Relaxed structures: amorphous SiO2/HfO2 with an oxide layer of 75% Tb and 25% Te

Each slab has the added oxide between SiO2 below and HfO2 above. Learned potentials melted, quenched and relaxed it. DFT then relaxed only its middle, for up to 12 steps.

A slab (Hf24O109Si24Tb6Te2), relaxed in r2SCAN:
165
Lattice="10.5 0 0 0 10.5 0 0 0 29" pbc="T T F"
O 0.204 5.249 5.009
O 2.096 7.242 5.143
O 9.776 2.42 5.264
O 7.37 8.236 5.348
O 7.091 1.838 5.41
O 10 7.893 5.365
O 4.869 7.239 5.479
O 8.949 10.359 5.473
Si 0.604 6.722 5.63
Si 10.411 3.842 5.846
Si 8.625 1.405 5.896
Si 8.78 8.806 5.946
O 4.255 3.054 6.014
Si 3.409 7.758 5.987
O 3.461 9.398 6.012
Si 6.324 7.329 6.2
Si 5.748 2.313 6.297
O 1.421 3.504 6.429
O 7.015 5.874 6.389
O 5.224 0.851 6.819
O 9.135 4.276 6.759
Si 2.862 2.906 6.936
Si 3.783 0.12 7.043
O 2.651 1.291 7.005
O 6.499 3.457 7.169
Si 7.624 4.631 7.213
O 0.657 6.54 7.247
O 8.755 1.414 7.539
O 3.221 7.095 7.465
O 8.639 8.682 7.595
O 6.136 8.044 7.664
Si 1.826 6.92 8.289
O 3.176 3.6 8.394
O 3.758 9.966 8.504
Si 7.291 8.768 8.554
O 7.843 4.937 8.777
O 7.026 10.352 8.802
Si 8.422 0.793 8.99
O 1.763 8.245 9.192
O 1.841 5.649 9.306
O 0.658 3.208 9.494
Si 2.084 4.067 9.543
Si 2.671 9.538 9.62
O 7.561 7.69 9.715
O 9.45 10.257 9.701
O 1.525 0.15 9.825
O 8.614 2.162 9.911
Si 7.621 6.071 9.963
Si 10.039 2.661 10.552
Si 0.213 10.332 10.747
O 6.237 5.74 10.757
O 8.926 5.918 10.91
O 2.716 3.788 10.995
O 3.462 9.348 11.009
O 0.031 1.348 11.446
O 9.987 3.709 11.779
O 0.319 9.187 11.825
Si 9.066 4.995 12.251
Si 6.154 5.273 12.32
Si 3.143 4.467 12.431
O 4.823 4.255 12.484
O 7.562 4.423 12.505
Si 3.405 9.968 12.521
O 2.53 5.911 12.571
O 2.672 0.904 12.691
Tb 1.074 7.424 13.122
O 4.905 10.315 13.121
O 9.841 5.84 13.36
Tb 0.88 2.063 13.534
O 6.069 6.35 13.471
O 2.838 8.834 13.531
O 2.731 3.401 13.615
Tb 4.617 1.961 13.718
O 8.085 0.998 13.955
Te 7.985 9.557 14.025
O 9.39 3.272 14.445
O 6.483 3.065 14.559
Si 8.004 2.457 14.802
O 9.542 9.076 14.94
Tb 4.445 9.051 15.125
O 0.764 0.82 15.213
O 0.96 6.907 15.247
O 6.743 9.266 15.354
Tb 5.797 5.296 15.454
O 4.411 0.907 15.637
O 4.176 6.883 15.613
Tb 9.945 5.238 15.686
O 7.838 5.617 16.058
O 8.132 2.154 16.365
O 2.518 9.026 16.416
Hf 0.437 9.853 16.362
Hf 2.449 6.85 16.61
O 1.89 4.914 16.898
O 2.881 2.494 16.992
Si 4.187 1.526 17.115
O 9.274 10.325 17.603
O 5.446 2.367 17.701
O 5.699 5.004 17.656
O 9.724 4.519 17.818
O 9.052 7.307 17.917
O 1.075 7.718 18.001
O 1.229 0.121 18.083
Hf 7.659 5.697 18.094
O 6.495 7.484 18.126
O 6.654 0.05 18.199
O 3.909 0.331 18.209
Hf 7.602 1.823 18.162
Te 1.921 3.583 18.274
O 3.581 7.264 18.364
Hf 7.953 8.945 18.416
Hf 2.542 9.119 18.635
O 7.538 3.757 18.92
O 3.46 3.998 19.218
Hf 5.456 3.835 19.371
O 9.129 1.903 19.481
Hf 10.449 0.351 19.643
Hf 10.344 7.231 19.595
Hf 5.139 7.364 19.616
Hf 5.302 0.112 19.726
Hf 9.642 4.025 19.774
O 9.197 9.037 19.921
O 0.852 5.401 20.01
O 8.774 5.798 19.959
O 3.99 9.088 20.043
O 6.171 1.947 20.112
O 6.077 5.612 20.134
O 6.488 8.977 20.138
O 1.16 1.902 20.17
O 1.204 9.016 20.168
O 5.17 0.256 21.787
O 10.422 0.257 21.786
O 5.17 3.756 21.789
O 10.421 3.755 21.783
O 5.171 7.255 21.785
O 10.42 7.262 21.785
O 2.45 0.261 21.98
O 7.7 0.254 21.986
O 2.449 3.759 21.982
O 7.697 3.753 21.982
O 2.449 7.261 21.977
O 7.699 7.257 21.984
Hf 1.335 2.01 22.268
Hf 6.584 2.003 22.272
Hf 1.335 5.511 22.266
Hf 6.585 5.505 22.271
Hf 1.332 9.011 22.267
Hf 6.584 9.006 22.271
Hf 3.918 0.257 23.372
Hf 9.172 0.255 23.374
Hf 3.921 3.758 23.373
Hf 9.172 3.755 23.369
Hf 3.918 7.259 23.369
Hf 9.171 7.258 23.372
O 5.215 2.006 23.745
O 10.466 2.009 23.742
O 5.217 5.51 23.745
O 10.467 5.51 23.739
O 5.209 9.006 23.739
O 10.463 9.011 23.741
O 2.773 2.01 23.797
O 8.025 2.006 23.799
O 2.775 5.511 23.793
O 8.027 5.505 23.794
O 2.768 9.01 23.796
O 8.02 9.007 23.804

A slab (Hf24O109Si24Tb6Te2), relaxed in r2SCAN:
165
Lattice="10.5 0 0 0 10.5 0 0 0 29" pbc="T T F"
O 7.592 0.254 5.014
O 5.003 0.852 5.005
O 8.409 8.034 5.02
O 10.147 10.115 5.24
O 2.281 0.068 5.291
O 7.334 5.437 5.392
O 4.732 4.597 5.455
Si 8.635 9.6 5.542
O 6.743 2.852 5.56
Si 6.46 1.243 5.675
O 2.041 4.934 5.728
Si 3.574 0.929 5.803
O 3.147 2.494 5.758
O 9.927 5.965 5.825
Si 8.407 6.592 5.85
Si 6.264 4.363 6.01
Si 3.355 4.049 6.143
Si 0.918 10.482 6.189
Si 0.693 5.272 6.596
O 0.814 1.424 6.912
O 8.428 9.501 7.151
O 3.861 0.274 7.279
O 6.341 0.931 7.267
O 0.218 3.897 7.261
O 7.872 6.981 7.342
O 0.94 9.397 7.393
O 5.873 8.886 7.458
O 6.105 4.55 7.642
O 3.555 4.084 7.769
O 1.153 6.205 7.823
Si 7.405 8.448 7.847
Si 5.293 10.36 7.92
Si 0.314 2.493 8.002
O 9.287 2.164 8.395
Si 4.897 4.13 8.682
Si 0.485 9.485 8.961
O 1.254 2.524 9.34
Si 0.856 6.592 9.314
O 0.092 7.994 9.39
O 7.528 8.348 9.445
O 9.716 10.394 9.414
O 5.151 10.312 9.533
O 5.338 2.85 9.577
Si 9.049 1.334 9.763
O 4.578 5.292 9.767
O 1.783 9.962 9.805
O 10.392 5.493 9.988
O 2.254 6.632 10.07
O 7.511 1.506 10.159
O 4.509 7.837 10.228
Si 3.772 6.451 10.55
Si 6.39 2.504 10.784
Si 4.915 9.297 10.795
Si 0.923 2.424 10.944
O 9.876 1.957 11.021
Si 7.55 8.065 11.041
Si 2.066 10.181 11.388
O 6.847 3.887 11.506
O 7.309 6.5 11.465
Si 0.03 5.181 11.567
O 9.014 8.509 11.561
O 6.315 9.011 11.594
O 1.834 1.29 11.678
O 1.091 3.904 11.654
O 3.635 9.828 11.677
O 5.702 1.589 11.945
O 9.158 4.594 12.09
O 3.644 6.079 12.13
O 1.036 9.228 12.239
Si 7.626 5.114 12.302
O 0.323 6.596 12.349
Si 10.273 8.193 12.56
Te 3.667 4.229 12.826
O 5.239 4.641 13.673
Te 5.927 1.697 13.87
O 4.082 2 13.944
O 7.655 5.392 13.894
O 9.666 8.257 14.018
O 6.144 10.418 14.238
O 2.483 4.41 14.264
Tb 9.399 6.391 15.093
Tb 5.835 5.884 15.468
O 1.228 7.519 15.648
Tb 2.954 2.353 15.825
O 7.563 7.303 15.755
Tb 7.401 9.445 15.881
O 8.924 0.43 15.956
O 0.151 4.613 16.129
Tb 2.257 5.777 16.142
O 4.305 7.405 16.144
Tb 2.369 9.366 16.142
O 4.11 0.567 16.28
O 1.26 0.916 16.346
O 4.364 4.205 16.307
Hf 10.08 0.562 17.457
O 6.038 5.819 17.823
O 0.829 9.245 17.837
O 6.05 9.447 17.761
O 6.069 2.35 17.93
O 8.84 6.011 17.915
O 3.44 2.421 18.047
O 9.197 2.439 18.002
Hf 10.049 4.333 18.024
O 8.771 9.247 17.95
O 3.484 5.876 18.111
O 0.873 6.111 18.077
O 3.455 9.288 18.088
Hf 4.828 0.659 18.18
Hf 4.797 7.611 18.199
Hf 4.856 4.083 18.286
Hf 10.121 7.691 18.481
O 1.124 3.949 19.235
O 1.06 0.78 19.343
Hf 7.598 2.333 19.459
Hf 7.44 5.87 19.481
Hf 7.452 9.451 19.522
Hf 2.231 2.338 19.634
Hf 2.208 5.934 19.61
O 6.337 7.648 19.595
Hf 2.098 9.487 19.565
O 6.324 0.629 19.689
O 6.394 4.122 19.7
O 8.885 4.239 19.917
O 1.034 7.75 19.938
O 3.592 0.617 19.962
O 8.799 0.613 19.965
O 3.587 4.157 20.018
O 3.595 7.59 19.972
O 8.838 7.627 20.031
O 2.449 2.396 21.643
O 2.447 5.9 21.648
O 2.445 9.391 21.643
O 7.698 2.399 21.654
O 7.694 5.902 21.66
O 7.692 9.395 21.656
O 4.978 2.395 21.844
O 10.225 2.397 21.849
O 4.977 5.896 21.841
O 10.223 5.897 21.848
O 4.974 9.393 21.849
O 10.221 9.393 21.852
Hf 3.865 0.644 22.127
Hf 9.113 0.645 22.138
Hf 3.863 4.145 22.126
Hf 9.111 4.146 22.141
Hf 3.86 7.643 22.129
Hf 9.107 7.645 22.143
Hf 1.203 2.393 23.232
Hf 6.448 2.394 23.238
Hf 1.197 5.894 23.234
Hf 6.442 5.894 23.241
Hf 1.201 9.391 23.233
Hf 6.446 9.393 23.241
O 2.496 0.642 23.597
O 7.743 0.647 23.609
O 2.496 4.141 23.6
O 7.742 4.142 23.615
O 2.496 7.647 23.607
O 7.742 7.649 23.621
O 0.056 0.645 23.661
O 5.301 0.646 23.66
O 0.055 4.147 23.663
O 5.299 4.147 23.658
O 0.054 7.642 23.665
O 5.299 7.641 23.66

A slab (Hf24O109Si24Tb6Te2), relaxed in r2SCAN:
165
Lattice="10.5 0 0 0 10.5 0 0 0 30" pbc="T T F"
O 1.678 7.81 5.411
O 2.26 10.498 5.644
O 1.025 2.388 5.853
O 1.518 5.007 5.909
O 9.948 6.637 5.876
O 4.038 8.484 6.063
O 7.526 5.428 6.182
Si 1.042 6.544 6.192
Si 2.509 8.99 6.169
Si 2.102 1.363 6.519
O 3.497 2.172 6.509
O 5.216 6.1 6.543
O 5.747 3.474 6.583
Si 0.705 3.779 6.628
O 9.637 4.157 6.602
O 5.687 0.768 6.669
Si 9.001 5.64 6.73
Si 6.244 4.941 7.029
Si 4.978 2.168 7.123
Si 4.938 7.596 7.071
O 6.199 8.6 7.343
O 2.074 9.091 7.721
O 1.365 6.654 7.791
Si 6.011 10.142 7.81
O 1.629 1.094 8.067
O 0.963 3.523 8.23
O 8.922 6.267 8.222
O 4.189 7.248 8.439
O 7.383 0.137 8.478
O 9.574 1.588 8.527
O 6.573 4.87 8.636
Si 1.471 7.997 8.717
O 4.911 2.234 8.766
O 4.709 10.22 8.836
Si 0.591 2.062 8.871
O 10.448 8.305 9.144
Si 8.236 1.189 9.346
Si 9.494 7.049 9.49
O 7.392 2.526 9.58
Si 4.758 1.002 9.894
Si 6.952 4.023 9.965
Si 3.866 7.337 10.003
O 2.331 7.865 10.068
O 8.27 7.689 10.332
O 0.666 2.138 10.472
O 3.949 5.846 10.539
O 10.324 6.028 10.477
O 8.6 0.52 10.761
O 8.185 4.669 10.758
O 4.796 8.345 10.825
O 5.853 0.294 10.954
O 3.644 1.509 10.969
O 5.734 3.971 10.998
Si 9.437 5.226 11.59
Si 4.644 4.961 11.704
Si 5.59 9.384 11.765
Si 8.347 7.897 11.938
Si 0.402 2.453 12.035
O 3.485 3.932 12.148
O 10.223 3.937 12.219
Si 8.856 0.211 12.313
Si 3.336 2.355 12.35
O 6.861 8.44 12.32
O 9.353 9.124 12.373
O 8.863 6.46 12.559
O 10.025 1.275 12.776
O 1.793 2.184 12.765
O 5.185 5.893 12.847
O 4.829 9.633 13.14
O 7.782 0.412 13.463
O 4.186 1.908 13.67
Te 1.342 7.673 14.124
Tb 5.009 7.576 14.173
O 0.735 6.004 14.512
Tb 5.934 0.539 14.768
O 2.997 7.276 14.997
O 5.211 3.701 15.145
Si 3.941 2.634 15.218
O 2.548 3.347 15.382
O 0.49 8.79 15.422
Tb 9.484 0.469 15.461
O 6.281 6.545 15.658
O 5.647 9.122 15.667
O 7.611 1.2 16.138
O 4.362 1.399 16.158
Tb 2.373 5.292 16.307
O 8.537 9.177 16.279
Te 6.198 4.78 16.471
Hf 6.843 8.249 16.963
O 4.503 5.379 17.058
O 0.846 6.493 17.228
O 8.314 6.797 17.241
Hf 9.987 7.947 17.189
O 9.992 1.231 17.428
Hf 7.886 0.97 18.178
O 6.242 1.986 18.34
O 6.7 9.788 18.404
Tb 4.312 0.837 18.518
O 2.453 1.997 18.451
O 10.121 9.499 18.53
O 6.07 7.359 18.625
O 2.599 4.706 18.678
O 6.411 4.85 18.65
O 2.542 9.892 18.708
Hf 0.974 0.689 18.913
O 9.783 4.731 18.879
O 2.848 7.185 18.862
O 9.826 7.166 19.124
Hf 4.482 6.047 19.201
Hf 8.113 5.983 19.22
Hf 1.085 6.081 19.301
O 8.418 2.148 19.752
Tb 6.266 3.185 20.235
Hf 2.671 3.275 20.162
O 0.834 2.203 20.297
O 4.308 2.184 20.252
Hf 2.842 8.665 20.316
Hf 6.284 8.761 20.317
Hf 9.758 3.454 20.401
Hf 9.753 8.726 20.432
O 7.897 7.461 20.548
O 4.598 7.488 20.637
O 4.6 10.005 20.599
O 4.432 4.737 20.698
O 1.117 7.562 20.69
O 1.049 4.725 20.837
O 8.041 4.69 20.828
O 8.048 9.985 20.759
O 0.905 10.104 20.757
O 2.765 3.618 22.463
O 6.268 3.618 22.464
O 9.768 3.62 22.466
O 2.767 8.868 22.452
O 6.264 8.87 22.452
O 9.768 8.873 22.45
O 2.766 0.894 22.646
O 6.266 0.895 22.65
O 9.767 0.899 22.648
O 9.767 6.145 22.646
O 2.767 6.142 22.657
O 6.268 6.143 22.656
Hf 1.016 5.028 22.947
Hf 4.517 5.028 22.948
Hf 8.018 5.027 22.948
Hf 1.016 10.28 22.934
Hf 4.515 10.278 22.932
Hf 8.017 10.281 22.933
Hf 2.767 2.36 24.042
Hf 6.267 2.36 24.044
Hf 9.767 2.361 24.046
Hf 2.767 7.616 24.039
Hf 6.268 7.617 24.038
Hf 9.768 7.615 24.033
O 1.018 3.654 24.419
O 4.515 3.654 24.417
O 8.016 3.653 24.42
O 1.016 8.906 24.404
O 4.515 8.907 24.406
O 8.013 8.906 24.402
O 1.016 1.211 24.465
O 4.515 1.212 24.462
O 8.017 1.211 24.466
O 1.012 6.466 24.468
O 4.517 6.467 24.471
O 8.02 6.467 24.468

A slab (Hf24O109Si24Tb6Te2), relaxed in r2SCAN:
165
Lattice="10.5 0 0 0 10.5 0 0 0 29" pbc="T T F"
O 0.426 2.668 5.006
O 3.056 2.138 5.128
O 5.72 2.302 5.071
O 8.345 2.953 5.159
O 6.562 4.777 5.637
Si 6.883 3.196 5.766
Si 4.426 1.811 5.919
Si 9.728 3.36 5.867
Si 1.737 2.535 5.962
O 10.031 4.957 5.992
O 4.343 6.039 5.961
O 3.531 8.483 6.04
O 1.696 6.511 6.14
O 4.562 0.267 6.296
Si 3.181 6.99 6.541
O 1.871 3.975 6.731
Si 5.746 5.693 6.686
Si 0.891 5.282 6.832
O 1.403 1.349 7.038
O 6.633 6.939 7.174
Si 4.098 9.515 7.162
O 4.299 2.592 7.342
O 6.863 2.815 7.361
O 9.836 2.84 7.421
O 9.449 0.381 7.896
Si 0.095 1.511 7.994
O 5.412 4.876 8.047
O 5.341 8.984 8.052
Si 5.512 3.273 8.161
O 3.284 7.019 8.176
O 7.892 8.933 8.223
O 2.936 9.624 8.314
O 0.522 5.616 8.37
Si 6.588 8.017 8.378
Si 8.493 10.179 8.979
Si 2.692 8.255 9.155
O 7.241 0.627 9.334
O 1.105 7.923 9.343
O 0.39 1.815 9.559
O 5.793 2.803 9.683
Si 0.489 6.476 9.706
O 6.467 7.454 9.891
Si 7.026 1.913 10.271
O 9.454 6.47 10.263
O 9.271 9.733 10.336
O 8.47 2.67 10.359
O 3.359 8.57 10.605
Si 9.99 2.34 10.818
O 1.442 5.806 10.841
O 1.297 9.921 11.167
O 3.454 0.802 11.499
O 0.234 3.586 11.469
Si 6.325 7.663 11.493
Si 2.867 9.816 11.599
Si 10.272 10.089 11.556
O 6.591 1.363 11.707
Si 8.812 6.153 11.726
O 7.688 4.984 11.811
O 9.982 1.153 11.94
Si 0.88 4.941 12.103
O 5.543 6.394 12.145
O 7.929 7.515 12.134
O 5.732 8.993 12.076
O 5.271 3.804 12.541
Tb 3.479 2.613 12.681
Si 6.264 5.023 12.665
O 10.094 5.798 12.671
O 10.055 9.183 12.89
O 2.045 4.5 13.099
O 2.952 9.323 13.175
Si 6.664 1.265 13.288
O 7.731 2.398 13.791
O 7.191 10.323 13.836
O 5.104 1.303 13.879
Hf 8.476 8.752 14.116
Tb 5.063 9.296 14.099
O 6.695 5.233 14.247
O 2.488 2.174 14.69
Tb 1.292 9.01 14.705
O 8.795 6.898 14.812
O 6.507 7.814 14.904
O 2.12 7.061 14.984
Te 3.006 5.465 15.245
Si 7.316 6.402 15.217
O 9.675 9.441 15.482
Te 7.664 2.868 15.683
Hf 4.052 1.542 15.796
O 9.183 4.012 15.826
Tb 0.518 2.53 15.933
O 2.384 10.293 16.04
O 1.621 4.516 16.112
O 5.406 10.462 16.094
O 8.827 1.468 16.192
O 4.91 3.211 16.166
O 7.255 5.803 16.722
O 3.529 5.934 17.067
Tb 9.222 10.159 17.578
O 0.589 1.092 17.673
O 3.788 1.053 17.84
Tb 5.461 4.742 17.848
O 7.428 3.468 17.947
O 0.548 8.899 17.894
O 0.241 3.576 17.95
Hf 9 4.885 17.977
O 3.795 8.902 18.01
O 7.214 9.105 17.954
Hf 5.434 10.081 18.037
Hf 2.106 10.252 18.11
O 0.127 6.129 18.202
O 3.527 3.68 18.291
Hf 1.898 4.91 18.274
O 8.204 6.159 19.207
O 5.475 6.591 19.163
O 5.816 1.166 19.261
O 8.979 1.17 19.335
Hf 0.304 2.254 19.513
O 2.231 6.459 19.536
Hf 0.415 7.698 19.474
Hf 7.228 7.781 19.529
Hf 3.889 2.269 19.551
Hf 7.41 2.392 19.624
Hf 3.849 7.642 19.564
O 2.096 1.174 19.716
O 9.116 8.717 19.904
O 5.573 3.627 19.989
O 9.1 3.717 19.962
O 1.788 3.762 20.032
O 2.041 8.976 19.978
O 5.49 9.017 20.021
O 0.287 7.796 21.643
O 3.789 7.796 21.644
O 7.293 7.791 21.646
O 0.287 2.544 21.654
O 3.79 2.544 21.651
O 7.297 2.542 21.654
O 0.285 5.07 21.846
O 3.787 5.069 21.847
O 7.29 5.068 21.846
O 0.287 10.322 21.837
O 3.791 10.322 21.84
O 7.29 10.319 21.835
Hf 2.035 3.955 22.136
Hf 5.538 3.957 22.138
Hf 9.037 3.951 22.141
Hf 2.037 9.208 22.124
Hf 5.539 9.205 22.127
Hf 9.038 9.202 22.123
Hf 0.287 1.287 23.233
Hf 3.79 1.291 23.233
Hf 7.291 1.284 23.233
Hf 0.286 6.543 23.23
Hf 3.786 6.544 23.23
Hf 7.288 6.541 23.232
O 2.04 2.582 23.608
O 5.537 2.583 23.607
O 9.039 2.579 23.616
O 2.035 7.835 23.596
O 5.534 7.837 23.602
O 9.038 7.834 23.602
O 2.038 0.141 23.652
O 5.543 0.141 23.656
O 9.037 0.136 23.654
O 2.035 5.394 23.66
O 5.538 5.396 23.66
O 9.036 5.392 23.663

A slab (Hf24O109Si24Tb6Te2), relaxed in r2SCAN:
165
Lattice="10.5 0 0 0 10.5 0 0 0 30" pbc="T T F"
O 8.34 2.939 5.37
O 9.342 5.638 5.609
O 2.795 9.296 5.8
O 0.24 7.899 5.933
O 4.373 0.968 5.957
O 0.444 3.66 5.968
Si 9.357 4.074 6.056
O 2.63 5.498 6.074
O 7.881 7.636 6.33
O 5.598 9.187 6.38
O 5.832 3.13 6.498
Si 9.432 7.019 6.476
Si 4.148 9.952 6.505
O 2.979 3.093 6.574
Si 1.805 4.212 6.699
O 5.072 6.774 6.667
Si 1.552 8.604 6.672
Si 4.413 2.364 6.806
Si 7.42 2.819 6.778
Si 6.339 7.835 6.944
Si 3.541 6.37 7.122
O 8.438 3.956 7.454
O 2.469 7.542 7.537
O 0.802 9.751 7.536
O 7.462 1.465 7.711
O 9.897 6.681 8.017
O 3.784 10.035 8.098
O 1.189 4.68 8.156
O 4.423 2.023 8.394
O 3.766 5.393 8.397
O 6.7 7.83 8.521
Si 0.62 0.262 8.775
O 9.77 1.144 8.762
O 1.883 1.278 8.776
Si 3.447 0.871 8.959
Si 0.252 5.694 9.017
Si 8.202 1.289 9.165
O 7.637 10.422 9.797
Si 4.183 5.863 9.912
Si 5.938 7.405 9.886
O 4.298 7.542 9.861
O 9.869 4.747 10.007
O 0.866 6.896 9.984
O 0.76 9.74 10.043
O 8.214 2.58 10.147
O 5.847 5.772 10.095
O 3.824 0.565 10.48
Si 0.286 8.294 10.607
O 9.167 8.336 10.589
Si 9.434 3.432 10.871
Si 7.896 9.275 10.916
O 6.63 8.275 11.044
O 3.338 5.319 11.141
O 0.18 2.503 11.274
Si 3.892 0.429 12.077
O 0.785 8.296 12.144
O 8.842 3.94 12.336
O 8.044 10.051 12.321
O 5.445 0.233 12.51
O 3.131 9.533 12.524
O 3.156 1.642 12.803
Si 6.919 0.401 13.146
O 7.288 1.973 13.09
Tb 1.121 2.178 13.147
Tb 2.806 5.818 13.145
Si 1.748 9.05 13.207
Si 8.363 3.058 13.608
O 1.013 10.314 13.955
O 1.377 4.373 14.095
O 2.096 7.749 14.149
O 9.572 2.287 14.476
O 4.363 5.551 14.578
O 6.965 10.331 14.64
O 7.811 3.975 14.826
O 1.971 2.392 15.537
Si 1.557 3.941 15.677
Te 8.532 6.378 15.668
Te 4.599 0.201 15.765
Tb 1.08 0.475 16.072
O 2.962 9.772 16.127
Si 4.13 5.684 16.154
O 2.511 5.133 16.346
O 10.356 6.473 16.254
Tb 1.843 7.677 16.34
Hf 8.648 3.008 16.449
O 7.911 7.855 16.576
Tb 7.885 10.155 16.561
O 0.288 3.923 16.746
O 4.011 7.228 16.669
O 7.279 1.744 16.831
O 5.659 9.677 16.944
O 9.822 1.302 17.128
O 4.285 1.516 17.055
O 8.401 5.082 17.081
O 0.245 9.116 17.069
O 5.035 4.85 17.206
Hf 10.35 5.363 18.175
O 1.169 6.961 18.439
Tb 4.729 8.459 18.621
O 8.831 3.26 18.791
O 8.548 9.974 18.847
O 3.224 3.178 18.932
Hf 10.243 8.54 18.943
O 3.238 10.124 18.866
Hf 4.377 1.392 19.047
O 9.118 6.768 19.007
Hf 9.661 1.332 19.14
Hf 4.686 4.658 19.13
O 3.8 6.485 19.153
O 0.551 10.38 19.422
O 5.723 0.066 19.668
O 5.732 2.83 19.669
O 1.016 4.93 19.885
O 6.467 8.088 19.933
O 6.459 5.193 19.968
O 0.483 2.213 20.277
Hf 7.547 3.383 20.37
Hf 2.24 6.621 20.37
Hf 2.046 3.269 20.545
Hf 7.768 6.655 20.485
Hf 7.345 9.897 20.481
Hf 2.188 9.972 20.541
O 0.986 8.247 20.565
O 8.299 1.383 20.775
O 3.231 1.374 20.906
O 3.431 4.86 21.019
O 8.739 4.889 21.047
O 3.472 8.401 20.955
O 8.78 8.436 21.016
O 2.238 3.149 22.622
O 7.49 3.149 22.613
O 2.24 6.648 22.624
O 7.491 6.648 22.613
O 7.489 10.15 22.613
O 2.238 10.15 22.623
O 4.764 3.144 22.818
O 10.017 3.146 22.813
O 4.765 6.643 22.816
O 10.018 6.646 22.811
O 4.764 10.144 22.818
O 10.016 10.144 22.814
Hf 3.651 1.395 23.11
Hf 8.903 1.395 23.098
Hf 3.651 4.894 23.109
Hf 8.903 4.895 23.097
Hf 3.652 8.394 23.108
Hf 8.904 8.394 23.097
Hf 0.986 3.144 24.205
Hf 6.24 3.143 24.2
Hf 0.986 6.644 24.205
Hf 6.24 6.643 24.199
Hf 0.986 10.143 24.206
Hf 6.24 10.143 24.2
O 2.281 1.398 24.582
O 5.094 1.394 24.631
O 7.533 1.397 24.57
O 10.34 1.395 24.626
O 2.28 4.895 24.581
O 5.093 4.894 24.631
O 7.533 4.896 24.568
O 10.339 4.896 24.627
O 2.281 8.397 24.579
O 5.093 8.393 24.631
O 7.532 8.396 24.567
O 10.339 8.393 24.628
